Relaxed structures from a DFT study of SiCl2SiCl3 adsorbed on Si-terminated NbSi2(10-12)

They can include metastable forms and reference structures, such as a clean host or a free molecule. Learned potentials proposed many of the starting structures, and made any amorphous part.

A slab (Cl5Nb27Si62), relaxed in rev-vdW-DF2 with the first 45 atoms held:
94
Lattice="14.3393 0 0 -4.658 10.7008 0 0 0 25" pbc="T T F"
Si 10.837 1.617 6
Si 6.56 2.243 6.037
Si -0.275 5.184 6
Si 9.787 5.81 6.037
Si 2.952 8.751 6
Si -1.325 9.377 6.037
Si 13.782 0.504 6.487
Si 2.67 4.071 6.487
Si 5.897 7.638 6.487
Nb 8.364 0.541 6.881
Si 4.105 1.081 6.863
Nb 11.592 4.108 6.881
Si 7.332 4.648 6.863
Nb 0.479 7.674 6.881
Si 10.559 8.215 6.863
Nb 0.284 2.986 7.313
Nb 3.511 6.553 7.313
Nb 6.738 10.12 7.313
Nb 1.702 0.082 7.744
Nb 4.929 3.648 7.744
Nb 8.156 7.215 7.744
Si 9.119 3.031 7.763
Si -1.993 6.598 7.763
Si 1.234 10.165 7.763
Si 12.238 1.901 8.138
Si 1.126 5.468 8.138
Si 4.353 9.035 8.138
Si 6.803 2.023 8.588
Si 2.526 2.649 8.626
Si 10.03 5.59 8.588
Si 5.753 6.216 8.626
Si -1.082 9.157 8.588
Si 8.981 9.783 8.626
Si 9.748 0.911 9.076
Si -1.364 4.478 9.076
Si 1.863 8.045 9.076
Nb 4.331 0.947 9.47
Si 0.071 1.487 9.451
Nb 7.558 4.514 9.47
Si 3.298 5.054 9.451
Nb 10.785 8.081 9.47
Si 6.525 8.621 9.451
Nb 10.589 3.393 9.901
Nb -0.523 6.96 9.901
Nb 2.704 10.526 9.901
Nb 12.006 0.497 10.309
Si 5.097 3.435 10.319
Nb 0.891 4.072 10.303
Si 8.31 6.994 10.319
Nb 4.119 7.629 10.312
Si -2.805 10.555 10.336
Si 8.226 2.305 10.709
Si 11.448 5.872 10.709
Si 0.345 9.425 10.745
Si 2.682 2.406 11.214
Si 12.829 3.073 11.182
Si 1.714 6.647 11.182
Si 9.176 9.566 11.236
Si 4.952 10.205 11.182
Si 5.959 6.003 11.252
Si 5.734 1.32 11.686
Si 8.934 4.901 11.711
Si -2.148 8.465 11.704
Nb 0.29 1.39 12.03
Nb 3.529 4.957 12.021
Nb 6.767 8.518 12.037
Si 10.473 1.9 12.215
Si -0.642 5.454 12.208
Si 2.6 9.017 12.223
Nb 6.593 3.777 12.407
Nb 9.816 7.35 12.401
Nb 3.372 0.222 12.477
Nb 7.978 0.889 12.868
Si 1.149 3.76 12.94
Nb 11.19 4.449 12.861
Si 12.273 0.229 12.95
Si 4.401 7.365 12.951
Nb 0.09 8.013 12.958
Si 4.194 2.704 13.098
Si 7.421 6.209 13.216
Si -3.677 9.774 13.193
Si 12.807 2.607 13.581
Si 8.921 3.295 13.598
Si 1.723 6.116 13.555
Si -2.223 6.822 13.555
Si 4.936 9.737 13.584
Si 1.091 10.452 13.561
Si 3.193 0.753 15.06
Cl 0.235 8.281 15.804
Cl 1.437 1.605 15.903
Cl 4.693 1.96 16.031
Si -1.289 9.603 16.544
Cl -3.002 8.449 16.63
Cl -0.703 9.994 18.473

A slab (Cl5Nb27Si62), relaxed in rev-vdW-DF2 with the first 45 atoms held:
94
Lattice="14.3393 0 0 -4.658 10.7008 0 0 0 25" pbc="T T F"
Si 10.837 1.617 6
Si 6.56 2.243 6.037
Si -0.275 5.184 6
Si 9.787 5.81 6.037
Si 2.952 8.751 6
Si -1.325 9.377 6.037
Si 13.782 0.504 6.487
Si 2.67 4.071 6.487
Si 5.897 7.638 6.487
Nb 8.364 0.541 6.881
Si 4.105 1.081 6.863
Nb 11.592 4.108 6.881
Si 7.332 4.648 6.863
Nb 0.479 7.674 6.881
Si 10.559 8.215 6.863
Nb 0.284 2.986 7.313
Nb 3.511 6.553 7.313
Nb 6.738 10.12 7.313
Nb 1.702 0.082 7.744
Nb 4.929 3.648 7.744
Nb 8.156 7.215 7.744
Si 9.119 3.031 7.763
Si -1.993 6.598 7.763
Si 1.234 10.165 7.763
Si 12.238 1.901 8.138
Si 1.126 5.468 8.138
Si 4.353 9.035 8.138
Si 6.803 2.023 8.588
Si 2.526 2.649 8.626
Si 10.03 5.59 8.588
Si 5.753 6.216 8.626
Si -1.082 9.157 8.588
Si 8.981 9.783 8.626
Si 9.748 0.911 9.076
Si -1.364 4.478 9.076
Si 1.863 8.045 9.076
Nb 4.331 0.947 9.47
Si 0.071 1.487 9.451
Nb 7.558 4.514 9.47
Si 3.298 5.054 9.451
Nb 10.785 8.081 9.47
Si 6.525 8.621 9.451
Nb 10.589 3.393 9.901
Nb -0.523 6.96 9.901
Nb 2.704 10.526 9.901
Nb 12.005 0.492 10.307
Si 5.093 3.425 10.321
Nb 0.898 4.063 10.317
Si 8.308 6.989 10.324
Nb 4.122 7.626 10.309
Si -2.802 10.566 10.32
Si 8.22 2.304 10.711
Si 11.444 5.867 10.71
Si 0.335 9.454 10.71
Si 1.732 6.627 11.132
Si 12.834 3.061 11.185
Si 9.183 9.566 11.242
Si 4.951 10.199 11.178
Si 2.725 2.436 11.265
Si 5.958 5.999 11.259
Si 5.709 1.329 11.703
Si 8.935 4.893 11.714
Si -2.166 8.482 11.691
Nb 0.312 1.378 12.038
Nb 3.544 4.945 12.034
Nb 6.765 8.514 12.041
Si 10.463 1.894 12.216
Si -0.645 5.436 12.209
Si 2.583 9.033 12.214
Nb 3.358 0.208 12.403
Nb 6.587 3.77 12.411
Nb 9.814 7.347 12.414
Si 12.278 0.213 12.944
Nb 7.961 0.884 12.86
Nb 11.192 4.433 12.863
Si 4.376 7.374 12.942
Nb 0.097 8.001 12.887
Si 1.149 3.791 12.964
Si 4.213 2.63 13.213
Si 7.432 6.199 13.216
Si -3.707 9.772 13.208
Si 1.773 6.181 13.517
Si -2.216 6.829 13.51
Si 12.8 2.576 13.585
Si 8.917 3.292 13.605
Si 4.949 9.764 13.578
Si 1.036 10.423 13.603
Si -0.346 7.725 15.48
Cl -1.081 5.856 16.23
Cl 2.678 5.985 16.318
Cl -1.543 9.171 16.434
Cl 2.826 9.308 16.54
Si 1.571 7.696 16.868
Cl 1.228 7.542 18.885

A slab (Cl5Nb27Si62), relaxed in rev-vdW-DF2 with the first 45 atoms held:
94
Lattice="14.3393 0 0 -4.658 10.7008 0 0 0 25" pbc="T T F"
Si 10.837 1.617 6
Si 6.56 2.243 6.037
Si -0.275 5.184 6
Si 9.787 5.81 6.037
Si 2.952 8.751 6
Si -1.325 9.377 6.037
Si 13.782 0.504 6.487
Si 2.67 4.071 6.487
Si 5.897 7.638 6.487
Nb 8.364 0.541 6.881
Si 4.105 1.081 6.863
Nb 11.592 4.108 6.881
Si 7.332 4.648 6.863
Nb 0.479 7.674 6.881
Si 10.559 8.215 6.863
Nb 0.284 2.986 7.313
Nb 3.511 6.553 7.313
Nb 6.738 10.12 7.313
Nb 1.702 0.082 7.744
Nb 4.929 3.648 7.744
Nb 8.156 7.215 7.744
Si 9.119 3.031 7.763
Si -1.993 6.598 7.763
Si 1.234 10.165 7.763
Si 12.238 1.901 8.138
Si 1.126 5.468 8.138
Si 4.353 9.035 8.138
Si 6.803 2.023 8.588
Si 2.526 2.649 8.626
Si 10.03 5.59 8.588
Si 5.753 6.216 8.626
Si -1.082 9.157 8.588
Si 8.981 9.783 8.626
Si 9.748 0.911 9.076
Si -1.364 4.478 9.076
Si 1.863 8.045 9.076
Nb 4.331 0.947 9.47
Si 0.071 1.487 9.451
Nb 7.558 4.514 9.47
Si 3.298 5.054 9.451
Nb 10.785 8.081 9.47
Si 6.525 8.621 9.451
Nb 10.589 3.393 9.901
Nb -0.523 6.96 9.901
Nb 2.704 10.526 9.901
Nb 12.004 0.495 10.313
Si 5.116 3.441 10.332
Nb 0.886 4.07 10.295
Si 8.314 6.997 10.321
Nb 4.124 7.625 10.308
Si -2.821 10.545 10.323
Si 11.448 5.874 10.703
Si 0.335 9.429 10.706
Si 8.222 2.308 10.754
Si 2.661 2.396 11.182
Si 12.834 3.069 11.172
Si 1.717 6.633 11.173
Si 4.945 10.221 11.195
Si 5.953 5.987 11.253
Si 9.184 9.567 11.258
Si 5.741 1.329 11.715
Si 8.944 4.897 11.691
Si -2.171 8.467 11.704
Nb 0.295 1.384 12.034
Nb 3.513 4.961 12.021
Nb 6.767 8.522 12.027
Si 10.481 1.889 12.225
Si -0.65 5.448 12.197
Si 2.645 8.978 12.194
Nb 3.372 0.215 12.43
Nb 9.828 7.348 12.414
Nb 6.587 3.789 12.482
Nb 7.978 0.872 12.945
Si 1.151 3.777 12.931
Nb 11.2 4.46 12.858
Nb 0.077 7.987 12.866
Si 12.281 0.233 12.953
Si 4.131 2.71 13.042
Si 4.409 7.319 12.96
Si 7.459 6.254 13.179
Si -3.664 9.778 13.225
Si 1.051 10.313 13.461
Si 12.827 2.621 13.572
Si 8.964 3.321 13.573
Si 1.672 6.133 13.58
Si -2.186 6.848 13.6
Si 4.946 9.669 13.575
Si 3.739 0.792 15.03
Cl 6.023 3.873 15.432
Cl 7.661 1.051 15.782
Si 5.693 1.859 16.038
Cl 2.386 2.143 15.983
Cl -0.996 9.853 16.381
Cl 5.502 1.959 18.08

A slab (Cl5Nb27Si62), relaxed in rev-vdW-DF2 with the first 45 atoms held:
94
Lattice="14.3393 0 0 -4.658 10.7008 0 0 0 25" pbc="T T F"
Si 10.837 1.617 6
Si 6.56 2.243 6.037
Si -0.275 5.184 6
Si 9.787 5.81 6.037
Si 2.952 8.751 6
Si -1.325 9.377 6.037
Si 13.782 0.504 6.487
Si 2.67 4.071 6.487
Si 5.897 7.638 6.487
Nb 8.364 0.541 6.881
Si 4.105 1.081 6.863
Nb 11.592 4.108 6.881
Si 7.332 4.648 6.863
Nb 0.479 7.674 6.881
Si 10.559 8.215 6.863
Nb 0.284 2.986 7.313
Nb 3.511 6.553 7.313
Nb 6.738 10.12 7.313
Nb 1.702 0.082 7.744
Nb 4.929 3.648 7.744
Nb 8.156 7.215 7.744
Si 9.119 3.031 7.763
Si -1.993 6.598 7.763
Si 1.234 10.165 7.763
Si 12.238 1.901 8.138
Si 1.126 5.468 8.138
Si 4.353 9.035 8.138
Si 6.803 2.023 8.588
Si 2.526 2.649 8.626
Si 10.03 5.59 8.588
Si 5.753 6.216 8.626
Si -1.082 9.157 8.588
Si 8.981 9.783 8.626
Si 9.748 0.911 9.076
Si -1.364 4.478 9.076
Si 1.863 8.045 9.076
Nb 4.331 0.947 9.47
Si 0.071 1.487 9.451
Nb 7.558 4.514 9.47
Si 3.298 5.054 9.451
Nb 10.785 8.081 9.47
Si 6.525 8.621 9.451
Nb 10.589 3.393 9.901
Nb -0.523 6.96 9.901
Nb 2.704 10.526 9.901
Nb 12.01 0.496 10.317
Si 5.081 3.422 10.324
Nb 0.894 4.059 10.309
Si 8.31 7 10.319
Nb 4.12 7.626 10.307
Si -2.792 10.559 10.321
Si 8.217 2.3 10.71
Si 11.447 5.887 10.71
Si 0.335 9.437 10.711
Si 12.844 3.06 11.133
Si 5.956 5.999 11.242
Si 1.724 6.632 11.178
Si 4.948 10.195 11.185
Si 2.731 2.433 11.26
Si 9.179 9.569 11.265
Si 5.708 1.326 11.714
Si 8.945 4.916 11.69
Si -2.176 8.463 11.703
Nb 0.316 1.379 12.035
Nb 3.538 4.947 12.041
Nb 6.766 8.512 12.038
Si 10.467 1.87 12.209
Si -0.644 5.466 12.214
Si 2.578 9.028 12.217
Nb 3.36 0.203 12.411
Nb 6.587 3.78 12.414
Nb 9.812 7.342 12.403
Nb 7.965 0.866 12.863
Si 1.149 3.808 12.943
Nb 11.209 4.435 12.887
Si 4.393 7.347 12.943
Nb 0.076 8.018 12.86
Si 12.262 0.224 12.964
Si 4.205 2.632 13.216
Si 7.405 6.205 13.207
Si -3.673 9.764 13.213
Si 12.883 2.615 13.519
Si 8.896 3.263 13.51
Si 1.722 6.197 13.578
Si -2.191 6.856 13.602
Si 4.915 9.711 13.585
Si 1.032 10.426 13.605
Si 10.756 4.177 15.478
Cl 9.999 2.32 16.238
Cl -0.578 2.412 16.334
Cl 9.57 5.639 16.419
Cl -0.397 5.734 16.533
Si -1.669 4.137 16.869
Cl 12.319 4.003 18.886

A slab (Cl5Nb27Si62), relaxed in rev-vdW-DF2 with the first 45 atoms held:
94
Lattice="14.3393 0 0 -4.658 10.7008 0 0 0 25" pbc="T T F"
Si 10.837 1.617 6
Si 6.56 2.243 6.037
Si -0.275 5.184 6
Si 9.787 5.81 6.037
Si 2.952 8.751 6
Si -1.325 9.377 6.037
Si 13.782 0.504 6.487
Si 2.67 4.071 6.487
Si 5.897 7.638 6.487
Nb 8.364 0.541 6.881
Si 4.105 1.081 6.863
Nb 11.592 4.108 6.881
Si 7.332 4.648 6.863
Nb 0.479 7.674 6.881
Si 10.559 8.215 6.863
Nb 0.284 2.986 7.313
Nb 3.511 6.553 7.313
Nb 6.738 10.12 7.313
Nb 1.702 0.082 7.744
Nb 4.929 3.648 7.744
Nb 8.156 7.215 7.744
Si 9.119 3.031 7.763
Si -1.993 6.598 7.763
Si 1.234 10.165 7.763
Si 12.238 1.901 8.138
Si 1.126 5.468 8.138
Si 4.353 9.035 8.138
Si 6.803 2.023 8.588
Si 2.526 2.649 8.626
Si 10.03 5.59 8.588
Si 5.753 6.216 8.626
Si -1.082 9.157 8.588
Si 8.981 9.783 8.626
Si 9.748 0.911 9.076
Si -1.364 4.478 9.076
Si 1.863 8.045 9.076
Nb 4.331 0.947 9.47
Si 0.071 1.487 9.451
Nb 7.558 4.514 9.47
Si 3.298 5.054 9.451
Nb 10.785 8.081 9.47
Si 6.525 8.621 9.451
Nb 10.589 3.393 9.901
Nb -0.523 6.96 9.901
Nb 2.704 10.526 9.901
Nb 12.01 0.498 10.321
Si 5.081 3.422 10.325
Nb 0.896 4.06 10.307
Si 8.316 6.994 10.328
Nb 4.117 7.626 10.307
Si -2.796 10.559 10.324
Si 8.214 2.303 10.711
Si 11.447 5.889 10.707
Si 0.334 9.436 10.712
Si 12.852 3.081 11.13
Si 5.946 5.99 11.23
Si 1.723 6.636 11.186
Si 4.946 10.196 11.188
Si 2.73 2.43 11.26
Si 9.178 9.558 11.255
Si 5.708 1.325 11.713
Si 8.933 4.903 11.715
Si -2.175 8.461 11.704
Nb 0.311 1.379 12.038
Nb 3.535 4.947 12.039
Nb 6.757 8.506 12.036
Si 10.45 1.874 12.201
Si -0.64 5.459 12.206
Si 2.574 9.03 12.215
Nb 3.362 0.202 12.412
Nb 6.584 3.774 12.413
Nb 9.811 7.338 12.426
Nb 7.966 0.874 12.867
Si 1.16 3.797 12.944
Nb 11.206 4.441 12.876
Si 4.385 7.344 12.946
Nb 0.077 8.018 12.868
Si 12.244 0.168 12.966
Si 4.205 2.631 13.216
Si 7.374 6.205 13.197
Si -3.672 9.78 13.198
Si 12.767 2.508 13.466
Si 8.911 3.263 13.567
Si 1.702 6.173 13.586
Si -2.169 6.838 13.593
Si 4.896 9.703 13.589
Si 1.032 10.431 13.608
Si 11.412 4.207 15.485
Cl 9.525 7.308 16.047
Cl 11.169 2.274 16.342
Cl -1.112 4.881 16.344
Cl 8.002 4.428 16.735
Si 9.839 5.388 16.813
Cl 10.359 5.603 18.787
